Relaxed point defects in InAl2N3 (P63mc)

Each is one defect in a periodic cell, named by the atoms that it adds and removes. Nearby atoms may have rearranged, and its site needn't be the most stable one. Unless it was free, the lattice is the bulk crystal's, which may come from another functional.

Al in place of one N atom (Al37In18N53, charge -1, atomic moments summing to 0.6 μB), loosely relaxed in r2SCAN:
108
Lattice="9.7141 0 0 4.8571 8.4127 0 0 0 15.9282" pbc="T T T"
N 9.678 1.841 2.129
N 3.207 1.871 2.125
N 6.438 1.861 2.135
N 11.322 4.636 2.124
N 4.833 4.653 2.121
N 8.086 4.67 2.136
N 12.93 7.437 2.135
N 6.473 7.462 2.133
N 9.678 7.453 2.122
Al 4.797 0.905 2.64
Al 8.053 0.903 2.638
Al 6.46 3.76 2.645
Al 4.873 6.51 2.643
Al 11.277 6.496 2.637
Al 1.609 0.92 2.658
Al 3.226 3.728 2.708
Al 9.7 3.726 2.662
Al 8.077 6.528 2.713
N 7.956 0.844 4.495
N 1.625 0.925 4.531
N 4.753 0.897 4.502
N 9.712 3.73 4.538
N 6.455 3.776 4.511
N 4.886 6.494 4.507
N 11.245 6.458 4.497
N 3.235 3.734 4.598
N 8.07 6.523 4.591
Al 6.286 1.925 4.896
Al 12.906 7.26 4.887
Al 9.768 1.885 5.037
Al 9.681 7.454 5.146
Al 3.207 1.851 5.173
Al 8.092 4.649 5.165
Al 11.303 4.645 5.179
Al 4.866 4.671 5.184
Al 6.458 7.478 5.162
Al 8.032 0.866 6.444
N 6.466 1.834 6.709
N 12.915 7.443 6.698
N 3.22 1.841 7.044
N 8.171 4.631 7.026
N 11.301 4.667 7.049
N 9.708 7.473 7.009
N 6.473 7.562 7.023
N 4.927 4.703 7.062
In 4.941 0.951 7.89
In 1.413 1.083 7.92
In 6.565 3.615 7.902
In 3.259 3.748 7.929
In 8.075 6.535 7.92
In 11.387 6.602 7.895
In 4.795 6.669 7.898
In 9.74 3.513 7.96
In 8.383 1.11 8.804
N 4.928 0.975 10.12
N 3.291 3.774 10.142
N 6.522 3.774 10.147
N 4.905 6.572 10.142
N 8.143 6.577 10.129
N 11.399 6.591 10.123
N 1.716 0.96 10.254
N 9.782 3.83 10.277
Al 3.302 1.892 10.701
Al 4.911 4.708 10.679
Al 8.15 4.708 10.712
Al 11.385 4.728 10.709
Al 6.527 7.518 10.704
Al 9.765 7.511 10.676
Al 6.477 1.942 10.805
Al 13.011 7.451 10.802
N 8.189 0.995 10.874
Al 9.908 1.988 10.884
N 3.3 1.898 12.594
N 4.899 4.7 12.574
N 8.118 4.7 12.604
N 11.392 4.717 12.6
N 6.509 7.49 12.599
N 9.756 7.504 12.572
N 6.426 1.945 12.669
N 9.862 1.956 12.732
N 12.992 7.402 12.666
Al 8.149 0.969 12.956
Al 3.286 3.768 13.118
Al 8.128 6.565 13.121
Al 1.701 0.956 13.159
Al 4.882 0.964 13.163
Al 6.496 3.783 13.161
Al 9.773 3.804 13.157
Al 4.903 6.543 13.159
Al 11.371 6.555 13.165
N 8.122 0.951 14.902
N 1.673 0.937 15.024
N 4.873 0.941 15.022
N 3.269 3.755 14.975
N 6.504 3.774 15.022
N 9.743 3.786 15.023
N 4.901 6.549 15.02
N 8.123 6.56 14.978
N 11.346 6.555 15.023
In 6.521 1.878 15.833
In 9.729 1.88 15.816
In 12.982 7.514 15.832
In 3.269 1.904 15.89
In 4.87 4.681 15.887
In 8.122 4.707 15.89
In 11.379 4.682 15.887
In 6.517 7.485 15.888
In 9.725 7.485 15.884

In in place of one N atom (Al36In19N53, charge +2), relaxed in r2SCAN:
108
Lattice="9.7141 0 0 4.8571 8.4127 0 0 0 15.9282" pbc="T T T"
In 4.866 4.668 0.007
In 9.721 7.474 0.009
N 3.277 1.871 2.119
N 6.452 1.871 2.118
N 8.077 4.692 2.115
N 11.376 4.69 2.105
N 6.492 7.438 2.118
N 12.96 7.436 2.109
N 4.868 4.664 2.184
N 9.722 7.471 2.193
N 9.73 1.86 2.258
Al 1.759 0.852 2.589
Al 7.992 0.858 2.575
Al 9.73 3.879 2.567
Al 4.862 0.935 2.701
Al 3.252 3.736 2.696
Al 6.486 3.734 2.686
Al 4.867 6.533 2.696
Al 8.099 6.54 2.7
Al 11.353 6.535 2.704
Al 9.782 1.845 4.246
N 8.029 0.873 4.429
N 9.744 3.852 4.415
N 1.682 0.902 4.465
N 4.841 0.943 4.603
N 3.242 3.735 4.593
N 6.503 3.728 4.588
N 4.867 6.548 4.591
N 11.352 6.542 4.602
N 8.086 6.559 4.601
Al 6.442 1.84 5.09
Al 4.869 4.669 5.135
Al 8.11 4.72 5.086
Al 11.34 4.673 5.127
Al 6.466 7.502 5.149
Al 9.721 7.476 5.144
Al 12.963 7.478 5.129
Al 3.209 1.87 5.151
In 8.897 2.337 6.407
N 3.138 1.835 7.038
N 6.641 1.818 7.04
N 4.894 4.644 7.015
N 8.207 4.555 7.026
N 11.319 4.626 7.026
N 9.717 7.473 7.018
N 12.986 7.517 7.026
N 6.457 7.567 7.028
In 4.831 0.944 7.903
In 3.267 3.719 7.94
In 4.887 6.521 7.933
In 11.349 6.541 7.898
In 8.068 6.56 7.906
In 1.416 1.035 7.996
In 6.49 3.729 7.983
In 8.072 0.736 8.315
In 9.853 3.908 8.298
N 4.871 0.938 10.104
N 3.242 3.736 10.129
N 6.49 3.728 10.148
N 4.86 6.539 10.13
N 8.099 6.527 10.108
N 11.351 6.529 10.115
N 1.64 0.922 10.21
N 9.723 3.763 10.345
N 8.069 0.906 10.369
Al 3.244 1.855 10.709
Al 4.86 4.669 10.696
Al 6.485 7.473 10.71
Al 9.72 7.471 10.676
Al 9.745 1.843 10.785
Al 6.442 1.872 10.768
Al 8.07 4.692 10.766
Al 11.38 4.689 10.777
Al 12.956 7.419 10.781
N 3.249 1.862 12.587
N 6.46 1.87 12.627
N 9.722 1.859 12.642
N 4.863 4.662 12.564
N 8.084 4.673 12.625
N 11.355 4.673 12.63
N 12.956 7.442 12.634
N 6.479 7.46 12.588
N 9.719 7.468 12.551
Al 8.107 6.548 13.146
Al 1.632 0.923 13.152
Al 4.854 0.916 13.15
Al 8.098 0.925 13.157
Al 3.265 3.73 13.15
Al 6.464 3.74 13.165
Al 9.721 3.734 13.163
Al 4.872 6.516 13.154
Al 11.325 6.543 13.167
N 1.632 0.929 15.023
N 4.863 0.9 14.999
N 8.108 0.929 15.03
N 3.274 3.738 14.998
N 6.468 3.744 15.012
N 9.726 3.735 15.034
N 4.876 6.513 15.002
N 8.127 6.557 14.995
N 11.317 6.555 15.01
In 3.267 1.871 15.865
In 6.465 1.868 15.858
In 9.729 1.863 15.888
In 8.088 4.687 15.856
In 11.37 4.68 15.855
In 12.966 7.448 15.857
In 6.49 7.454 15.863

In in place of one N atom (Al36In19N53, charge +4), relaxed in r2SCAN:
108
Lattice="9.7141 0 0 4.8571 8.4127 0 0 0 15.9282" pbc="T T T"
N 8.06 4.71 2.119
N 11.362 4.709 2.119
N 3.243 1.865 2.173
N 6.466 1.865 2.173
N 4.855 4.665 2.176
N 6.475 7.461 2.165
N 9.711 7.48 2.187
N 12.947 7.46 2.164
N 9.71 1.897 2.266
Al 1.703 0.874 2.61
Al 8.011 0.873 2.609
Al 9.712 3.949 2.565
Al 4.857 0.937 2.715
Al 3.241 3.745 2.696
Al 6.472 3.745 2.697
Al 4.856 6.525 2.685
Al 8.098 6.548 2.687
Al 11.328 6.548 2.686
Al 9.713 2.031 4.159
N 9.715 3.831 4.479
N 1.558 0.948 4.579
N 4.86 0.947 4.616
N 8.16 0.944 4.577
N 3.233 3.738 4.592
N 6.487 3.737 4.592
N 4.859 6.54 4.589
N 8.109 6.53 4.59
N 11.321 6.53 4.591
Al 3.242 1.894 5.149
Al 6.473 1.894 5.148
Al 4.858 4.657 5.14
Al 8.093 4.662 5.138
Al 11.337 4.661 5.135
Al 6.518 7.384 5.077
Al 12.91 7.383 5.077
Al 9.714 7.482 5.146
In 9.716 0.826 6.358
N 3.193 1.878 7.028
N 6.522 1.877 7.027
N 8.136 4.609 7.009
N 11.295 4.606 7.011
N 4.857 4.69 7.012
N 9.71 7.475 7.017
N 6.395 7.601 6.988
N 13.024 7.596 6.998
In 4.858 0.943 7.906
In 9.715 3.566 7.907
In 8.1 6.497 7.904
In 11.322 6.498 7.903
In 3.248 3.761 7.958
In 6.469 3.762 7.955
In 4.858 6.507 8.002
In 1.876 0.908 8.261
In 7.845 0.911 8.26
N 4.859 0.937 10.103
N 3.242 3.721 10.125
N 6.474 3.721 10.125
N 9.714 3.695 10.093
N 4.858 6.534 10.143
N 8.082 6.536 10.088
N 11.348 6.535 10.086
N 1.629 0.914 10.285
N 8.087 0.914 10.285
Al 4.856 4.654 10.71
Al 8.093 4.654 10.685
Al 11.332 4.654 10.685
Al 9.713 7.469 10.675
Al 3.276 1.88 10.77
Al 6.436 1.881 10.77
Al 9.713 1.876 10.779
Al 6.477 7.423 10.76
Al 12.949 7.423 10.759
N 9.711 7.467 12.547
N 3.247 1.858 12.619
N 6.461 1.859 12.619
N 9.711 1.861 12.63
N 4.854 4.66 12.575
N 8.098 4.66 12.562
N 11.325 4.659 12.562
N 6.473 7.452 12.614
N 12.95 7.452 12.613
Al 8.108 6.532 13.138
Al 11.319 6.532 13.139
Al 1.623 0.92 13.17
Al 4.857 0.911 13.172
Al 8.09 0.92 13.17
Al 3.242 3.736 13.15
Al 6.471 3.736 13.15
Al 9.714 3.737 13.157
Al 4.856 6.517 13.17
N 1.622 0.93 15.042
N 4.86 0.911 15.024
N 8.097 0.93 15.042
N 3.251 3.735 15.004
N 6.467 3.735 15.004
N 9.716 3.748 15.024
N 4.859 6.523 15.025
N 8.113 6.554 14.991
N 11.319 6.553 14.992
In 3.255 1.872 15.883
In 6.464 1.872 15.883
In 9.717 1.879 15.866
In 4.858 4.66 15.912
In 8.076 4.688 15.853
In 11.356 4.687 15.853
In 6.484 7.455 15.871
In 9.716 7.467 15.918
In 12.948 7.454 15.871

In in place of one N atom (Al36In19N53, charge -2), loosely relaxed in r2SCAN:
108
Lattice="9.7141 0 0 4.8571 8.4127 0 0 0 15.9282" pbc="T T T"
N 6.451 1.879 2.038
N 12.962 7.422 2.036
N 3.263 1.878 2.108
N 4.854 4.654 2.126
N 8.101 4.687 2.107
N 11.367 4.663 2.109
N 6.507 7.449 2.106
N 9.715 7.462 2.132
N 9.74 1.866 2.205
Al 8.035 0.881 2.489
Al 1.719 0.883 2.615
Al 4.855 0.924 2.649
Al 6.485 3.753 2.637
Al 9.733 3.823 2.618
Al 4.887 6.518 2.636
Al 11.335 6.52 2.648
Al 3.254 3.731 2.717
Al 8.108 6.533 2.713
N 8 0.858 4.29
N 1.697 0.906 4.467
N 4.829 0.922 4.516
Al 9.748 1.867 4.49
N 6.493 3.769 4.492
N 9.741 3.79 4.471
N 4.906 6.517 4.492
N 11.316 6.496 4.513
N 3.253 3.73 4.604
N 8.108 6.534 4.583
Al 6.448 1.874 4.929
Al 12.952 7.413 4.931
Al 3.245 1.847 5.187
Al 4.894 4.677 5.174
Al 8.113 4.655 5.16
Al 11.332 4.661 5.187
Al 6.485 7.477 5.158
Al 9.729 7.47 5.152
In 8.805 1.303 6.649
N 6.643 1.887 6.724
N 13.049 7.557 6.726
N 8.165 4.652 7.026
N 6.503 7.525 7.023
N 9.746 7.485 7.005
N 3.234 1.815 7.077
N 4.927 4.694 7.054
N 11.298 4.667 7.075
In 5.041 0.977 7.907
In 6.554 3.623 7.931
In 3.273 3.742 7.941
In 8.125 6.547 7.923
In 4.81 6.641 7.929
In 11.463 6.648 7.903
In 1.499 0.984 8.026
In 9.711 3.584 8.025
In 7.744 0.722 8.839
N 8.099 6.536 10.14
N 1.635 0.926 10.249
N 4.808 0.923 10.247
N 3.238 3.73 10.159
N 6.476 3.764 10.198
N 4.886 6.514 10.196
N 11.313 6.499 10.233
N 9.723 3.749 10.253
Al 3.233 1.855 10.732
Al 4.865 4.667 10.703
Al 8.095 4.673 10.718
Al 11.328 4.665 10.729
Al 6.483 7.463 10.716
Al 9.71 7.466 10.71
Al 6.392 1.92 10.831
Al 9.77 1.894 10.84
Al 12.968 7.368 10.834
N 8.122 0.942 10.938
N 3.227 1.872 12.62
N 4.847 4.657 12.592
N 8.095 4.668 12.61
N 11.341 4.65 12.617
N 6.482 7.465 12.608
N 9.704 7.457 12.6
N 6.374 1.92 12.702
N 9.816 1.917 12.712
N 12.955 7.347 12.703
Al 8.104 0.931 12.941
Al 4.823 0.923 13.131
Al 3.242 3.731 13.13
Al 6.456 3.76 13.146
Al 4.876 6.499 13.147
Al 8.101 6.535 13.13
Al 11.317 6.503 13.137
Al 1.646 0.934 13.164
Al 9.736 3.748 13.162
N 8.115 0.936 14.901
N 1.644 0.919 15.036
N 4.834 0.899 14.992
N 3.254 3.737 14.984
N 6.477 3.772 15.002
N 9.723 3.751 15.034
N 4.897 6.51 15.001
N 8.112 6.541 14.982
N 11.303 6.523 14.996
In 6.481 1.862 15.761
In 9.711 1.857 15.833
In 12.959 7.47 15.761
In 3.26 1.882 15.875
In 4.852 4.659 15.9
In 8.095 4.687 15.871
In 11.364 4.668 15.877
In 6.499 7.453 15.871
In 9.712 7.465 15.893

In in place of one N atom (Al36In19N53, charge -4, atomic moments summing to 1.2 μB), loosely relaxed in r2SCAN:
108
Lattice="9.7141 0 0 4.8571 8.4127 0 0 0 15.9282" pbc="T T T"
In 9.558 1.825 0.011
In 6.143 1.798 0.14
In 3.406 1.871 0.105
In 6.521 7.33 0.076
In 12.857 7.309 0.056
N 4.851 4.664 2.161
N 11.366 4.681 2.246
N 6.463 7.444 2.246
N 12.946 7.449 2.221
N 9.701 7.454 2.169
N 9.697 1.812 2.252
N 3.197 1.881 2.342
N 8.037 4.695 2.315
N 6.526 1.894 2.385
Al 9.699 3.741 2.646
Al 1.601 0.924 2.739
Al 4.867 0.943 2.699
Al 3.232 3.752 2.749
Al 4.85 6.513 2.74
Al 8.093 6.53 2.746
Al 11.318 6.524 2.727
Al 8.1 0.927 2.769
Al 6.474 3.753 2.773
N 1.611 0.922 4.622
N 4.86 0.921 4.593
N 8.113 0.912 4.644
N 9.72 3.739 4.571
N 3.267 3.764 4.627
N 6.446 3.764 4.648
N 4.857 6.536 4.612
N 8.103 6.58 4.623
N 11.333 6.571 4.609
Al 3.247 1.868 5.092
Al 6.471 1.869 5.099
Al 9.718 1.875 5.126
Al 8.09 4.686 5.084
Al 11.337 4.681 5.087
Al 9.714 7.498 5.15
Al 4.859 4.69 5.196
Al 6.469 7.481 5.152
Al 12.965 7.475 5.164
N 8.072 4.705 6.946
N 11.362 4.701 6.943
N 3.257 1.879 6.96
N 6.474 1.875 6.972
N 9.72 1.897 6.988
N 4.868 4.72 7.049
N 6.453 7.484 7.002
N 9.719 7.5 7.006
N 12.996 7.483 7.016
In 9.715 3.799 7.803
In 1.634 0.952 7.865
In 4.863 0.959 7.911
In 8.097 0.955 7.882
In 3.242 3.745 7.869
In 6.488 3.739 7.892
In 8.086 6.562 7.876
In 11.354 6.562 7.859
In 4.874 6.569 7.999
N 1.638 0.992 10.048
N 9.732 3.919 9.984
N 11.402 6.616 10.024
N 4.885 0.951 10.127
N 8.129 0.992 10.085
N 3.283 3.799 10.058
N 6.479 3.761 10.113
N 8.088 6.616 10.056
N 4.899 6.606 10.21
Al 9.744 2.039 10.469
Al 3.232 1.93 10.612
Al 8.056 4.762 10.576
Al 11.411 4.765 10.551
Al 9.748 7.456 10.578
Al 6.519 1.893 10.663
Al 4.883 4.712 10.705
Al 12.981 7.54 10.7
Al 6.522 7.566 10.743
N 3.335 1.953 12.437
N 8.03 4.744 12.438
N 11.435 4.758 12.411
N 9.774 7.346 12.419
N 6.44 1.827 12.555
N 4.888 4.689 12.588
N 6.613 7.433 12.638
N 12.894 7.382 12.58
Al 9.734 4.058 12.747
Al 4.85 0.871 12.857
In 9.945 1.618 12.929
Al 3.247 3.742 13.112
Al 11.338 6.486 13.11
Al 6.501 3.719 13.151
Al 8.156 6.493 13.175
Al 4.902 6.583 13.175
Al 7.751 0.689 13.384
Al 2.408 0.656 13.641
N 9.749 3.344 14.399
N 4.116 0.508 14.451
N 6.501 3.64 15.009
N 3.17 3.727 14.979
N 8.084 6.297 15.043
N 11.251 6.422 14.97
N 4.838 6.541 15.04
N 7.778 0.816 15.239
N 1.629 0.89 15.382
In 11.091 4.465 15.82
In 9.659 7.492 15.842
In 8.273 4.397 15.892
In 4.855 4.607 15.864

In in place of one N atom (Al36In19N53, charge +3, atomic moments summing to 0.7 μB), relaxed in r2SCAN:
108
Lattice="9.7141 0 0 4.8571 8.4127 0 0 0 15.9282" pbc="T T T"
N 3.258 1.87 2.138
N 6.455 1.87 2.14
N 8.065 4.699 2.115
N 11.359 4.698 2.115
N 6.479 7.447 2.139
N 12.944 7.448 2.14
N 4.855 4.666 2.178
N 9.712 7.473 2.186
N 9.712 1.883 2.267
Al 1.724 0.866 2.593
Al 7.995 0.868 2.596
Al 9.712 3.918 2.575
Al 4.858 0.936 2.707
Al 3.241 3.739 2.695
Al 6.473 3.74 2.696
Al 4.857 6.529 2.684
Al 8.097 6.537 2.69
Al 11.331 6.537 2.691
Al 9.72 1.985 4.206
N 1.645 0.913 4.494
N 8.083 0.913 4.501
N 9.715 3.816 4.469
N 4.862 0.939 4.605
N 3.233 3.731 4.59
N 6.486 3.732 4.59
N 4.859 6.545 4.587
N 8.109 6.517 4.592
N 11.323 6.516 4.594
Al 3.242 1.875 5.137
Al 6.475 1.876 5.139
Al 8.102 4.648 5.146
Al 11.326 4.645 5.145
Al 4.857 4.66 5.138
Al 6.525 7.407 5.079
Al 12.904 7.405 5.081
Al 9.714 7.474 5.145
In 9.714 0.843 6.363
N 3.191 1.87 7.025
N 6.522 1.87 7.025
N 8.15 4.605 7.02
N 11.271 4.598 7.025
N 4.852 4.698 7.013
N 9.711 7.47 7.016
N 6.41 7.611 7.002
N 13.008 7.615 7.014
In 4.86 0.937 7.905
In 3.24 3.759 7.948
In 6.47 3.763 7.943
In 8.097 6.5 7.905
In 11.326 6.502 7.904
In 9.707 3.529 7.956
In 4.855 6.526 7.993
In 1.838 0.947 8.273
In 7.894 0.972 8.278
N 4.857 0.941 10.108
N 3.24 3.727 10.127
N 6.475 3.727 10.127
N 4.857 6.542 10.145
N 8.083 6.54 10.098
N 11.346 6.539 10.096
N 9.715 3.729 10.16
N 1.636 0.918 10.311
N 8.075 0.916 10.321
Al 4.856 4.66 10.702
Al 8.096 4.664 10.698
Al 11.329 4.664 10.698
Al 9.713 7.472 10.675
Al 3.276 1.885 10.771
Al 6.434 1.884 10.772
Al 9.711 1.889 10.783
Al 6.479 7.431 10.76
Al 12.944 7.432 10.76
N 9.711 7.47 12.549
N 3.248 1.865 12.623
N 6.457 1.866 12.625
N 9.711 1.864 12.638
N 4.854 4.665 12.569
N 8.09 4.666 12.577
N 11.331 4.666 12.576
N 6.472 7.454 12.618
N 12.949 7.452 12.619
Al 3.244 3.743 13.149
Al 8.107 6.535 13.141
Al 11.32 6.535 13.142
Al 1.621 0.925 13.166
Al 4.856 0.913 13.167
Al 8.09 0.925 13.164
Al 6.467 3.743 13.15
Al 9.714 3.74 13.154
Al 4.856 6.519 13.165
N 1.622 0.932 15.038
N 4.86 0.906 15.016
N 8.099 0.932 15.037
N 3.254 3.743 15
N 6.464 3.743 15.002
N 9.717 3.744 15.024
N 4.86 6.521 15.017
N 8.118 6.553 14.992
N 11.315 6.553 14.993
In 3.259 1.876 15.869
In 6.462 1.875 15.87
In 9.717 1.876 15.88
In 4.859 4.665 15.921
In 8.078 4.686 15.855
In 11.355 4.685 15.855
In 6.485 7.454 15.864
In 9.716 7.47 15.924
In 12.948 7.455 15.865

In in place of one N atom (Al36In19N53, charge +1, atomic moments summing to 0.7 μB), loosely relaxed in r2SCAN:
108
Lattice="9.7141 0 0 4.8571 8.4127 0 0 0 15.9282" pbc="T T T"
In 4.868 4.671 0.007
In 9.726 7.484 0.004
N 3.272 1.864 2.117
N 6.45 1.864 2.108
N 8.074 4.684 2.102
N 11.369 4.679 2.094
N 6.485 7.433 2.108
N 12.955 7.422 2.097
N 4.861 4.654 2.177
N 9.722 7.471 2.178
N 9.722 1.849 2.253
Al 1.746 0.849 2.592
Al 7.988 0.845 2.574
Al 9.726 3.862 2.572
Al 4.862 0.932 2.709
Al 3.243 3.728 2.702
Al 6.481 3.725 2.686
Al 4.862 6.522 2.694
Al 8.1 6.537 2.687
Al 11.346 6.523 2.701
Al 9.757 1.824 4.283
N 8.017 0.844 4.414
N 9.736 3.848 4.408
N 1.68 0.887 4.455
N 4.846 0.944 4.607
N 3.229 3.724 4.596
N 6.496 3.716 4.578
N 4.861 6.527 4.582
N 11.339 6.528 4.592
N 8.09 6.562 4.57
Al 6.469 1.828 5.11
Al 4.862 4.649 5.148
Al 8.098 4.723 5.079
Al 11.323 4.663 5.146
Al 6.468 7.48 5.137
Al 9.717 7.472 5.148
Al 12.952 7.46 5.13
Al 3.202 1.855 5.163
In 8.99 2.367 6.476
N 3.119 1.813 7.049
N 6.669 1.802 7.043
N 4.878 4.603 7.026
N 8.165 4.632 6.984
N 11.287 4.615 7.045
N 6.465 7.513 7
N 9.72 7.49 7.019
N 12.963 7.46 7.012
In 4.849 0.961 7.9
In 3.231 3.704 7.944
In 4.886 6.501 7.915
In 11.333 6.528 7.905
In 8.073 6.571 7.908
In 1.379 0.979 7.972
In 6.52 3.723 7.968
In 8.147 0.708 8.296
In 9.781 3.914 8.347
N 4.875 0.949 10.111
N 3.246 3.746 10.14
N 4.865 6.544 10.135
N 8.104 6.546 10.125
N 11.356 6.544 10.128
N 1.644 0.939 10.213
N 6.495 3.74 10.155
N 8.074 0.918 10.367
N 9.74 3.802 10.428
Al 3.246 1.867 10.705
Al 4.867 4.675 10.693
Al 6.486 7.489 10.706
Al 9.725 7.484 10.679
Al 6.453 1.883 10.756
Al 9.747 1.864 10.78
Al 8.071 4.709 10.781
Al 11.391 4.707 10.79
Al 12.964 7.435 10.776
N 3.253 1.872 12.59
N 6.465 1.879 12.624
N 9.726 1.864 12.644
N 4.867 4.669 12.566
N 8.075 4.69 12.64
N 11.375 4.691 12.646
N 6.482 7.472 12.59
N 9.725 7.478 12.557
N 12.962 7.452 12.634
Al 1.634 0.934 13.148
Al 4.86 0.927 13.143
Al 8.104 0.934 13.147
Al 9.727 3.746 13.136
Al 4.875 6.523 13.146
Al 8.108 6.561 13.147
Al 3.273 3.74 13.152
Al 6.465 3.748 13.163
Al 11.335 6.554 13.167
N 1.634 0.936 15.021
N 4.865 0.91 14.992
N 8.111 0.934 15.023
N 3.278 3.739 15.001
N 6.468 3.747 15.011
N 9.729 3.739 15.016
N 4.878 6.515 14.996
N 8.128 6.566 14.996
N 11.321 6.562 15.01
In 8.094 4.69 15.845
In 11.369 4.682 15.848
In 3.27 1.873 15.868
In 6.469 1.872 15.855
In 9.729 1.872 15.885
In 6.488 7.46 15.86
In 12.971 7.453 15.853

In in place of one N atom (Al36In19N53, charge -1, atomic moments summing to 0.6 μB), loosely relaxed in r2SCAN:
108
Lattice="9.7141 0 0 4.8571 8.4127 0 0 0 15.9282" pbc="T T T"
N 6.454 1.879 2.046
N 12.962 7.431 2.045
N 3.267 1.878 2.109
N 4.859 4.659 2.139
N 8.1 4.687 2.107
N 11.368 4.669 2.109
N 6.504 7.45 2.106
N 9.717 7.465 2.147
N 9.735 1.864 2.213
Al 8.028 0.88 2.51
Al 1.722 0.882 2.607
Al 6.488 3.747 2.644
Al 9.733 3.829 2.609
Al 4.883 6.527 2.643
Al 4.861 0.93 2.657
Al 3.255 3.734 2.707
Al 8.104 6.533 2.707
Al 11.343 6.526 2.655
N 7.996 0.862 4.322
N 1.7 0.909 4.462
N 4.837 0.929 4.532
Al 9.754 1.872 4.457
N 6.497 3.76 4.51
N 9.744 3.794 4.465
N 4.898 6.529 4.509
N 11.328 6.504 4.528
N 3.254 3.733 4.594
N 8.101 6.531 4.581
Al 6.449 1.877 4.969
Al 12.955 7.423 4.968
Al 4.89 4.678 5.149
Al 8.121 4.654 5.15
Al 6.486 7.487 5.148
Al 9.723 7.467 5.132
Al 3.243 1.855 5.164
Al 11.336 4.66 5.164
In 8.842 1.337 6.662
N 6.639 1.888 6.792
N 13.052 7.573 6.79
N 8.177 4.64 7.024
N 4.916 4.691 7.03
N 6.5 7.541 7.022
N 9.726 7.471 6.984
N 3.235 1.835 7.054
N 11.315 4.663 7.051
In 4.982 0.952 7.894
In 3.276 3.746 7.937
In 6.542 3.666 7.92
In 8.114 6.54 7.918
In 4.838 6.615 7.917
In 11.417 6.614 7.893
In 1.537 0.994 8.037
In 9.739 3.615 8.035
In 7.652 0.66 8.786
N 3.239 3.728 10.15
N 8.094 6.531 10.135
N 1.636 0.921 10.241
N 4.817 0.931 10.212
N 6.478 3.739 10.161
N 9.722 3.747 10.244
N 4.869 6.525 10.161
N 11.322 6.495 10.209
Al 3.234 1.856 10.733
Al 4.863 4.664 10.691
Al 8.097 4.667 10.718
Al 11.331 4.659 10.735
Al 6.481 7.464 10.717
Al 9.711 7.464 10.708
Al 6.399 1.909 10.843
Al 9.763 1.886 10.829
Al 12.961 7.372 10.846
N 8.114 0.934 10.895
N 3.234 1.867 12.616
N 4.858 4.66 12.574
N 8.093 4.662 12.606
N 11.342 4.652 12.618
N 6.477 7.462 12.605
N 9.711 7.461 12.592
N 6.377 1.918 12.699
N 9.814 1.914 12.698
N 12.957 7.347 12.7
Al 8.109 0.93 12.948
Al 3.249 3.731 13.133
Al 8.102 6.534 13.131
Al 1.643 0.933 13.17
Al 4.827 0.921 13.154
Al 9.736 3.742 13.17
Al 6.458 3.758 13.162
Al 4.876 6.498 13.161
Al 11.318 6.504 13.156
N 8.115 0.934 14.901
N 1.643 0.92 15.041
N 4.839 0.897 15.008
N 3.262 3.739 14.986
N 9.725 3.748 15.04
N 6.477 3.769 15.012
N 4.895 6.508 15.011
N 8.116 6.542 14.982
N 11.304 6.527 15.009
In 6.486 1.86 15.771
In 9.709 1.854 15.839
In 12.961 7.472 15.77
In 3.261 1.882 15.876
In 4.856 4.66 15.915
In 8.097 4.688 15.872
In 11.368 4.667 15.876
In 6.5 7.453 15.871
In 9.712 7.464 15.91
